Relaxed structures: P6322 Ni3N(0001) on Fm-3m Au(110)

4 cells of Ni3N(0001) on 6 of Au(110), with [1-100] along [001]; the film is strained by +3.9% and −4.6% in the plane and +0.9% along its normal. The learned potential PET-MAD placed the film on the substrate, for up to three pairs of terminations. DFT then relaxed up to 6 Å on each side of the interface, with the rest of the substrate held and the rest of the film rigid, and the same atoms of each slab alone.

The interface (48 Au, 24 N and 72 Ni atoms), relaxed in r2SCAN+rVV10:
144
Lattice="0 8.2232 0 -8.722 0 0 0 0 38.4" pbc="T T F"
Au -7.262 2.052 7.421
Au -4.355 2.052 7.421
Au -1.448 2.052 7.421
Au -7.262 6.164 7.421
Au -4.355 6.164 7.421
Au -1.448 6.164 7.421
Au -8.717 4.108 8.68
Au -5.81 4.108 8.68
Au -2.903 4.108 8.68
Au -8.717 8.22 8.68
Au -5.81 8.22 8.68
Au -2.903 8.22 8.68
Au -7.264 2.054 10.264
Au -4.357 2.054 10.264
Au -1.45 2.054 10.264
Au -7.264 6.166 10.264
Au -4.357 6.166 10.264
Au -1.45 6.166 10.264
Au -8.72 0.001 11.678
Au -5.813 0.001 11.678
Au -2.906 0.001 11.678
Au -8.72 4.112 11.678
Au -5.813 4.112 11.678
Au -2.906 4.112 11.678
Au -1.458 2.062 13.103
Au -7.259 6.173 13.115
Au -4.366 6.171 13.141
Au -7.25 2.06 13.164
Au -4.366 2.061 13.174
Au -1.454 6.171 13.174
Au -5.801 0.024 14.618
Au -2.908 0.011 14.57
Au -0.001 0.015 14.554
Au -8.717 4.117 14.557
Au -5.801 4.104 14.613
Au -2.915 4.119 14.576
Au -1.433 2.076 15.953
Au -7.348 6.182 15.963
Au -4.274 6.185 16.055
Au -7.203 2.063 16.163
Au -4.441 2.054 16.221
Au -1.452 6.163 16.211
Au -8.72 0.093 17.397
Au -2.843 0.121 17.397
Au -8.714 4.028 17.414
Au -2.883 4.008 17.411
Au -5.869 4.378 17.448
Au -5.863 7.976 17.476
Ni -1.228 6.193 19.117
Ni -7.805 2.073 19.246
Ni -3.455 2.063 19.234
Ni -5.648 6.18 19.398
Ni -1.264 0.724 19.505
Ni -1.296 3.498 19.508
Ni -7.678 4.858 19.54
Ni -7.682 7.583 19.546
Ni -3.408 4.884 19.634
Ni -3.447 7.572 19.626
Ni -5.496 0.783 19.666
Ni -5.487 3.432 19.667
N -8.602 6.21 20.334
N -6.444 2.1 20.434
N -2.064 2.097 20.378
N -4.236 6.214 20.498
Ni -0.635 7.566 21.447
Ni -2.83 0.786 21.549
Ni -2.822 3.439 21.504
Ni -7.167 3.48 21.515
Ni -0.65 4.885 21.494
Ni -7.219 0.77 21.563
Ni -0.61 2.131 21.555
Ni -5.032 4.891 21.612
Ni -7.181 6.24 21.606
Ni -2.773 6.217 21.641
Ni -4.982 7.584 21.577
Ni -4.995 2.105 21.675
N -8.642 3.534 22.591
N -4.255 3.526 22.644
N -6.467 7.639 22.63
N -2.062 7.649 22.608
Ni -5.705 0.748 23.704
Ni -1.328 0.773 23.67
Ni -7.919 2.141 23.651
Ni -3.562 2.117 23.68
Ni -5.75 3.518 23.713
Ni -1.388 3.503 23.683
Ni -7.894 4.87 23.674
Ni -3.505 4.871 23.699
Ni -5.751 6.24 23.679
Ni -1.369 6.242 23.657
Ni -7.947 7.624 23.698
Ni -3.546 7.621 23.705
N -6.443 2.114 24.743
N -2.082 2.114 24.743
N -8.623 6.225 24.743
N -4.262 6.225 24.743
Ni -7.188 0.759 25.811
Ni -2.827 0.759 25.811
Ni -4.97 2.114 25.842
Ni -0.609 2.114 25.842
Ni -7.152 3.512 25.78
Ni -2.791 3.512 25.78
Ni -5.008 4.871 25.811
Ni -0.647 4.871 25.811
Ni -7.151 6.225 25.842
Ni -2.79 6.225 25.842
Ni -4.971 7.623 25.78
Ni -0.61 7.623 25.78
N -8.624 3.515 26.873
N -4.263 3.515 26.873
N -6.443 7.627 26.873
N -2.082 7.627 26.873
Ni -5.688 0.767 27.925
Ni -1.327 0.767 27.925
Ni -7.904 2.11 27.89
Ni -3.543 2.11 27.89
Ni -7.868 4.879 27.925
Ni -3.507 4.879 27.925
Ni -5.723 6.222 27.89
Ni -1.362 6.222 27.89
Ni -5.746 3.506 27.952
Ni -1.385 3.506 27.952
Ni -7.927 7.617 27.952
Ni -3.566 7.617 27.952
N -6.438 2.113 29.017
N -2.076 2.113 29.017
N -8.618 6.224 29.017
N -4.257 6.224 29.017
Ni -7.202 0.738 30.046
Ni -2.84 0.738 30.046
Ni -7.203 3.494 30.049
Ni -2.842 3.494 30.049
Ni -5.021 4.85 30.046
Ni -0.66 4.85 30.046
Ni -5.023 7.605 30.049
Ni -0.662 7.605 30.049
Ni -4.947 2.115 30.103
Ni -0.586 2.115 30.103
Ni -7.128 6.226 30.103
Ni -2.767 6.226 30.103
N -8.706 3.52 30.954
N -4.345 3.52 30.954
N -6.525 7.632 30.954
N -2.164 7.632 30.954

The strained slab of P6322 Ni3N(0001) alone (24 N and 72 Ni atoms), relaxed in r2SCAN+rVV10:
96
Lattice="0 8.2232 0 -8.722 0 0 0 0 25.6" pbc="T T F"
Ni -5.668 0.692 7.125
Ni -1.307 0.692 7.125
Ni -7.961 2.097 7.089
Ni -3.6 2.097 7.089
Ni -5.672 3.575 7.11
Ni -1.311 3.574 7.11
Ni -7.85 4.803 7.125
Ni -3.489 4.803 7.125
Ni -5.781 6.207 7.089
Ni -1.42 6.207 7.089
Ni -7.852 7.686 7.11
Ni -3.491 7.687 7.11
N -6.386 2.134 7.9
N -2.026 2.133 7.901
N -8.567 6.245 7.9
N -4.205 6.246 7.899
Ni -7.198 0.787 9.147
Ni -2.837 0.787 9.147
Ni -7.147 3.513 9.111
Ni -2.786 3.513 9.111
Ni -5.017 4.899 9.147
Ni -0.657 4.899 9.147
Ni -4.966 7.624 9.111
Ni -0.605 7.624 9.111
Ni -4.993 2.141 9.165
Ni -0.632 2.141 9.165
Ni -7.173 6.252 9.165
Ni -2.813 6.253 9.165
N -8.622 3.543 10.174
N -4.261 3.543 10.174
N -6.442 7.654 10.174
N -2.081 7.654 10.174
Ni -7.915 2.136 11.222
Ni -3.554 2.136 11.222
Ni -5.734 6.248 11.222
Ni -1.373 6.248 11.222
Ni -5.693 0.778 11.253
Ni -1.332 0.778 11.253
Ni -5.738 3.522 11.272
Ni -1.377 3.522 11.272
Ni -7.874 4.89 11.253
Ni -3.513 4.89 11.253
Ni -7.918 7.633 11.272
Ni -3.557 7.633 11.272
N -6.441 2.128 12.305
N -2.079 2.128 12.305
N -8.621 6.24 12.305
N -4.26 6.24 12.305
Ni -7.149 3.526 13.343
Ni -2.788 3.526 13.343
Ni -4.969 7.638 13.343
Ni -0.608 7.638 13.343
Ni -7.186 0.774 13.373
Ni -2.825 0.774 13.373
Ni -4.968 2.128 13.404
Ni -0.607 2.128 13.404
Ni -5.005 4.885 13.373
Ni -0.644 4.885 13.373
Ni -7.149 6.24 13.404
Ni -2.788 6.24 13.404
N -8.621 3.53 14.435
N -4.261 3.53 14.435
N -6.441 7.642 14.435
N -2.08 7.642 14.435
Ni -5.685 0.782 15.487
Ni -1.324 0.782 15.487
Ni -7.902 2.125 15.452
Ni -3.541 2.125 15.452
Ni -5.744 3.52 15.514
Ni -1.383 3.52 15.514
Ni -7.866 4.893 15.487
Ni -3.505 4.893 15.487
Ni -5.721 6.236 15.452
Ni -1.36 6.236 15.452
Ni -7.925 7.632 15.514
Ni -3.563 7.632 15.514
N -6.435 2.127 16.579
N -2.074 2.127 16.579
N -8.616 6.239 16.579
N -4.255 6.239 16.579
Ni -7.199 0.753 17.609
Ni -2.838 0.753 17.609
Ni -7.201 3.508 17.611
Ni -2.84 3.508 17.611
Ni -5.019 4.864 17.609
Ni -0.658 4.864 17.609
Ni -5.021 7.62 17.611
Ni -0.659 7.62 17.611
Ni -4.945 2.129 17.665
Ni -0.584 2.129 17.665
Ni -7.125 6.241 17.665
Ni -2.764 6.241 17.665
N -8.704 3.535 18.516
N -4.343 3.535 18.516
N -6.523 7.647 18.516
N -2.162 7.647 18.516

The interface (48 Au, 24 N and 72 Ni atoms), relaxed in r2SCAN+rVV10:
144
Lattice="0 8.2232 0 -8.722 0 0 0 0 36" pbc="T T F"
Au -7.262 2.052 6.509
Au -4.355 2.052 6.509
Au -1.448 2.052 6.509
Au -7.262 6.164 6.509
Au -4.355 6.164 6.509
Au -1.448 6.164 6.509
Au -8.717 4.108 7.768
Au -5.81 4.108 7.768
Au -2.903 4.108 7.768
Au -8.717 8.22 7.768
Au -5.81 8.22 7.768
Au -2.903 8.22 7.768
Au -7.264 2.054 9.352
Au -4.357 2.054 9.352
Au -1.45 2.054 9.352
Au -7.264 6.166 9.352
Au -4.357 6.166 9.352
Au -1.45 6.166 9.352
Au -8.72 0.001 10.766
Au -5.813 0.001 10.766
Au -2.906 0.001 10.766
Au -8.72 4.112 10.766
Au -5.813 4.112 10.766
Au -2.906 4.112 10.766
Au -1.459 2.045 12.214
Au -7.267 2.051 12.211
Au -4.356 2.063 12.224
Au -4.36 6.148 12.221
Au -7.267 6.168 12.211
Au -1.457 6.175 12.216
Au -0.009 4.111 13.63
Au -8.716 0.007 13.716
Au -5.808 4.093 13.706
Au -2.903 4.111 13.717
Au -5.811 8.214 13.651
Au -2.926 8.206 13.678
Au -1.479 2.05 15.111
Au -7.269 2.063 15.123
Au -7.268 6.164 15.108
Au -1.443 6.228 15.132
Au -4.37 2.072 15.157
Au -4.347 6.122 15.155
Au -5.827 0.012 16.442
Au -8.696 4.186 16.413
Au -3.003 0.1 16.532
Au -0.049 0.094 16.61
Au -5.864 4.173 16.603
Au -2.762 4.159 16.596
N -4.587 2.848 17.992
N -6.667 6.994 18.048
N -0.138 2.844 18.081
N -2.353 6.913 18.057
Ni -3.9 1.422 18.81
Ni -1.706 5.454 18.807
Ni -1.662 0.079 18.915
Ni -8.249 1.406 18.885
Ni -1.712 2.809 18.891
Ni -3.911 4.183 18.947
Ni -6.074 5.563 18.892
Ni -8.234 6.891 18.876
Ni -6.014 0.078 19.049
Ni -6.072 2.776 18.962
Ni -8.17 4.182 19.012
Ni -3.865 6.916 18.974
N -6.811 1.435 20.049
N -2.447 1.44 19.967
N -4.617 5.542 20.025
N -0.268 5.558 19.986
Ni -3.191 0.102 21.038
Ni -3.136 2.823 21.015
Ni -1.017 4.209 21.048
Ni -0.962 6.946 21.003
Ni -7.574 0.084 21.077
Ni -5.306 1.454 21.09
Ni -0.971 1.454 21.067
Ni -7.497 2.831 21.061
Ni -5.385 4.203 21.069
Ni -7.51 5.577 21.079
Ni -3.123 5.551 21.077
Ni -5.306 6.93 21.066
N -4.609 2.856 22.121
N -0.273 2.854 22.114
N -6.804 6.963 22.128
N -2.436 6.97 22.104
Ni -6.049 0.089 23.179
Ni -1.688 0.092 23.165
Ni -8.283 1.46 23.159
Ni -3.913 1.456 23.159
Ni -6.088 2.835 23.204
Ni -1.743 2.838 23.195
Ni -8.236 4.2 23.174
Ni -3.864 4.206 23.172
Ni -6.1 5.563 23.164
Ni -1.732 5.575 23.153
Ni -8.282 6.948 23.199
Ni -3.906 6.947 23.199
N -6.798 1.437 24.239
N -2.437 1.437 24.239
N -4.618 5.549 24.239
N -0.257 5.549 24.239
Ni -7.556 0.086 25.296
Ni -3.195 0.086 25.296
Ni -5.325 1.441 25.327
Ni -0.964 1.441 25.327
Ni -7.503 2.837 25.265
Ni -3.142 2.837 25.265
Ni -5.375 4.198 25.296
Ni -1.014 4.198 25.296
Ni -7.506 5.553 25.327
Ni -3.145 5.553 25.327
Ni -5.322 6.949 25.265
Ni -0.961 6.949 25.265
N -4.617 2.847 26.358
N -0.256 2.847 26.358
N -6.798 6.959 26.358
N -2.437 6.959 26.358
Ni -6.047 0.093 27.398
Ni -1.686 0.093 27.398
Ni -8.25 1.449 27.367
Ni -3.889 1.449 27.367
Ni -6.086 2.821 27.435
Ni -1.725 2.821 27.435
Ni -8.227 4.204 27.398
Ni -3.866 4.204 27.398
Ni -6.07 5.561 27.367
Ni -1.709 5.561 27.367
Ni -8.267 6.933 27.435
Ni -3.906 6.933 27.435
N -6.838 1.438 28.608
N -2.477 1.438 28.608
N -4.658 5.549 28.608
N -0.297 5.549 28.608
Ni -7.571 0.002 29.415
Ni -3.21 0.002 29.415
Ni -7.558 2.886 29.419
Ni -3.197 2.886 29.419
Ni -5.391 4.114 29.415
Ni -1.03 4.114 29.415
Ni -5.378 6.998 29.419
Ni -1.016 6.998 29.419
Ni -5.272 1.411 29.456
Ni -0.911 1.411 29.456
Ni -7.452 5.523 29.456
Ni -3.091 5.523 29.456

The strained slab of P6322 Ni3N(0001) alone (24 N and 72 Ni atoms), relaxed in r2SCAN+rVV10:
96
Lattice="0 8.2232 0 -8.722 0 0 0 0 25.6" pbc="T T F"
N -4.545 2.862 7.137
N -0.184 2.862 7.137
N -6.726 6.974 7.136
N -2.364 6.974 7.137
Ni -6.058 0.083 8.017
Ni -1.697 0.083 8.017
Ni -8.298 1.463 7.97
Ni -3.937 1.463 7.97
Ni -6.062 2.826 7.993
Ni -1.701 2.826 7.993
Ni -8.238 4.195 8.017
Ni -3.877 4.195 8.017
Ni -6.118 5.575 7.97
Ni -1.757 5.575 7.97
Ni -8.243 6.938 7.993
Ni -3.882 6.938 7.993
N -6.806 1.453 9.046
N -2.445 1.453 9.046
N -4.625 5.565 9.046
N -0.264 5.565 9.046
Ni -7.559 0.106 10.118
Ni -3.198 0.106 10.118
Ni -5.322 1.452 10.138
Ni -0.961 1.452 10.138
Ni -7.489 2.848 10.102
Ni -3.128 2.848 10.102
Ni -5.378 4.218 10.118
Ni -1.017 4.218 10.118
Ni -7.502 5.563 10.138
Ni -3.141 5.563 10.138
Ni -5.309 6.959 10.102
Ni -0.948 6.959 10.102
N -4.622 2.859 11.169
N -0.261 2.859 11.169
N -6.802 6.971 11.169
N -2.441 6.971 11.169
Ni -6.052 0.098 12.229
Ni -1.691 0.098 12.229
Ni -8.282 1.462 12.217
Ni -3.921 1.462 12.217
Ni -8.233 4.209 12.229
Ni -3.872 4.209 12.229
Ni -6.102 5.573 12.217
Ni -1.741 5.573 12.217
Ni -6.095 2.841 12.255
Ni -1.734 2.841 12.255
Ni -8.275 6.953 12.255
Ni -3.914 6.953 12.255
N -6.8 1.446 13.294
N -2.439 1.446 13.294
N -4.62 5.558 13.294
N -0.259 5.558 13.294
Ni -7.505 2.847 14.32
Ni -3.144 2.847 14.32
Ni -5.324 6.958 14.32
Ni -0.963 6.958 14.32
Ni -7.558 0.095 14.352
Ni -3.197 0.095 14.352
Ni -5.327 1.45 14.383
Ni -0.966 1.45 14.383
Ni -5.377 4.207 14.352
Ni -1.016 4.207 14.352
Ni -7.508 5.562 14.383
Ni -3.147 5.562 14.383
N -4.619 2.856 15.413
N -0.258 2.856 15.413
N -6.8 6.968 15.413
N -2.439 6.968 15.413
Ni -8.252 1.458 16.422
Ni -3.891 1.458 16.422
Ni -6.072 5.57 16.422
Ni -1.711 5.57 16.422
Ni -6.049 0.102 16.453
Ni -1.688 0.102 16.453
Ni -6.088 2.83 16.491
Ni -1.727 2.83 16.491
Ni -8.229 4.213 16.453
Ni -3.869 4.213 16.453
Ni -8.269 6.942 16.491
Ni -3.908 6.942 16.491
N -6.841 1.447 17.663
N -2.479 1.447 17.663
N -4.66 5.558 17.663
N -0.299 5.558 17.663
Ni -7.573 0.012 18.47
Ni -3.212 0.012 18.47
Ni -5.274 1.421 18.512
Ni -0.913 1.421 18.512
Ni -7.56 2.896 18.474
Ni -3.199 2.896 18.474
Ni -5.393 4.123 18.47
Ni -1.032 4.123 18.47
Ni -7.454 5.532 18.512
Ni -3.093 5.532 18.512
Ni -5.38 7.007 18.474
Ni -1.019 7.007 18.474
